Relaxed surfaces of MoNi3 (Pmmn)

Miller indices refer to the conventional cell with roughly a = 4.2 Å, b = 5.0 Å, c = 4.4 Å. A slab's termination, or an adsorbate's site, needn't be the most stable one. Unless it was free, the lattice is the bulk crystal's, which may come from another functional.

A (100) slab (4 Mo and 12 Ni atoms), relaxed in RPBE:
16
Lattice="4.4999 0 0 0 5.0673 0 0 0 20.9805" pbc="T T F"
Ni 3.014 0 7.316
Ni 0.751 1.249 7.322
Ni 0.751 3.819 7.322
Mo 2.938 2.534 7.407
Mo 1.559 0 9.368
Ni 3.774 1.274 9.445
Ni 1.531 2.534 9.436
Ni 3.774 3.793 9.445
Ni 2.968 0 11.545
Ni 0.726 1.26 11.536
Ni 0.726 3.808 11.536
Mo 2.941 2.534 11.613
Mo 1.561 0 13.573
Ni 3.749 1.285 13.658
Ni 1.486 2.534 13.665
Ni 3.749 3.782 13.658

A (100) slab with H added as an adsorbate (1 H, 8 Mo and 24 Ni atoms), relaxed in RPBE with the first 16 atoms held:
33
Lattice="4.4999 5.0673 0 -4.4999 5.0673 0 0 0 20.9805" pbc="T T F"
Ni 0.751 1.249 6.072
Ni 0.751 3.819 6.072
Ni -1.486 5.067 6.066
Ni 3.014 5.067 6.066
Ni 0.751 6.316 6.072
Ni 0.751 8.886 6.072
Mo -1.561 2.534 6.157
Mo -1.561 7.601 6.157
Mo -2.941 5.067 8.118
Mo 1.559 5.067 8.118
Ni -0.726 1.274 8.195
Ni 1.531 2.534 8.186
Ni -0.726 3.793 8.195
Ni -0.726 6.341 8.195
Ni 1.531 7.601 8.186
Ni -0.726 8.861 8.195
Ni 0.725 1.256 10.3
Ni 0.723 3.808 10.285
Ni -1.519 5.067 10.278
Ni 2.959 5.067 10.292
Ni 0.723 6.327 10.285
Ni 0.725 8.879 10.3
Mo -1.554 2.537 10.362
Mo -1.555 7.598 10.362
Mo 1.532 5.067 12.317
Ni -0.751 1.278 12.427
Ni 1.507 2.547 12.409
Ni -0.746 3.792 12.411
Mo -2.913 5.067 12.35
Ni -0.746 6.343 12.411
Ni 1.507 7.587 12.409
Ni -0.751 8.857 12.427
H 4.429 5.067 13.401

A (100) slab with H added as an adsorbate (1 H, 8 Mo and 24 Ni atoms), relaxed in RPBE with the first 16 atoms held:
33
Lattice="4.4999 5.0673 0 -4.4999 5.0673 0 0 0 20.9805" pbc="T T F"
Ni 0.751 1.249 6.072
Ni 0.751 3.819 6.072
Ni -1.486 5.067 6.066
Ni 3.014 5.067 6.066
Ni 0.751 6.316 6.072
Ni 0.751 8.886 6.072
Mo -1.561 2.534 6.157
Mo -1.561 7.601 6.157
Mo -2.941 5.067 8.118
Mo 1.559 5.067 8.118
Ni -0.726 1.274 8.195
Ni 1.531 2.534 8.186
Ni -0.726 3.793 8.195
Ni -0.726 6.341 8.195
Ni 1.531 7.601 8.186
Ni -0.726 8.861 8.195
Ni 0.724 1.253 10.292
Ni 0.722 3.799 10.295
Ni -1.524 5.066 10.283
Ni 2.976 5.07 10.295
Ni 0.724 6.325 10.281
Ni 0.726 8.876 10.28
Mo -1.561 2.533 10.369
Mo -1.562 7.605 10.364
Mo -2.927 5.05 12.333
Mo 1.566 5.061 12.31
Ni -0.765 3.794 12.415
Ni -0.732 6.347 12.397
Ni 1.488 7.603 12.415
Ni -0.747 8.834 12.402
Ni -0.764 1.275 12.458
Ni 1.48 2.549 12.455
H 0.679 1.295 13.436

A (100) slab with N added as an adsorbate (8 Mo, 1 N and 24 Ni atoms), relaxed in RPBE with the first 16 atoms held:
33
Lattice="4.4999 5.0673 0 -4.4999 5.0673 0 0 0 20.9805" pbc="T T F"
Ni 0.751 1.249 6.072
Ni 0.751 3.819 6.072
Ni -1.486 5.067 6.066
Ni 3.014 5.067 6.066
Ni 0.751 6.316 6.072
Ni 0.751 8.886 6.072
Mo -1.561 2.534 6.157
Mo -1.561 7.601 6.157
Mo -2.941 5.067 8.118
Mo 1.559 5.067 8.118
Ni -0.726 1.274 8.195
Ni 1.531 2.534 8.186
Ni -0.726 3.793 8.195
Ni -0.726 6.341 8.195
Ni 1.531 7.601 8.186
Ni -0.726 8.861 8.195
Ni 0.738 1.235 10.28
Ni 0.728 3.785 10.293
Ni -1.509 5.061 10.275
Ni 2.985 5.078 10.306
Ni 0.732 6.318 10.266
Ni 0.732 8.866 10.267
Mo -1.546 2.535 10.361
Mo -1.565 7.595 10.356
Mo 1.542 5.049 12.306
Ni -0.765 3.784 12.401
Mo -2.939 5.003 12.431
Ni -0.701 6.312 12.363
Ni 1.491 7.562 12.399
Ni -0.747 8.799 12.357
Ni -0.807 1.254 12.509
Ni 1.485 2.594 12.519
N 0.78 1.167 13.526

A (100) slab with N added as an adsorbate (8 Mo, 1 N and 24 Ni atoms), relaxed in RPBE with the first 16 atoms held:
33
Lattice="4.4999 5.0673 0 -4.4999 5.0673 0 0 0 20.9805" pbc="T T F"
Ni 0.751 1.249 6.072
Ni 0.751 3.819 6.072
Ni -1.486 5.067 6.066
Ni 3.014 5.067 6.066
Ni 0.751 6.316 6.072
Ni 0.751 8.886 6.072
Mo -1.561 2.534 6.157
Mo -1.561 7.601 6.157
Mo -2.941 5.067 8.118
Mo 1.559 5.067 8.118
Ni -0.726 1.274 8.195
Ni 1.531 2.534 8.186
Ni -0.726 3.793 8.195
Ni -0.726 6.341 8.195
Ni 1.531 7.601 8.186
Ni -0.726 8.861 8.195
Ni 0.718 1.282 10.228
Mo -1.55 2.524 10.342
Ni 0.708 3.813 10.303
Ni -1.532 5.054 10.301
Ni 2.977 5.062 10.283
Ni 0.736 6.345 10.302
Mo -1.552 7.598 10.347
Ni 0.744 8.882 10.295
Mo 1.588 5.042 12.305
Ni -0.693 1.234 12.369
Ni 1.518 2.53 12.413
Mo -2.927 5.09 12.419
Ni -0.717 6.371 12.365
Ni -0.759 8.834 12.39
Ni -0.655 3.728 12.519
Ni 1.543 7.519 12.53
N -2.222 3.845 13.564
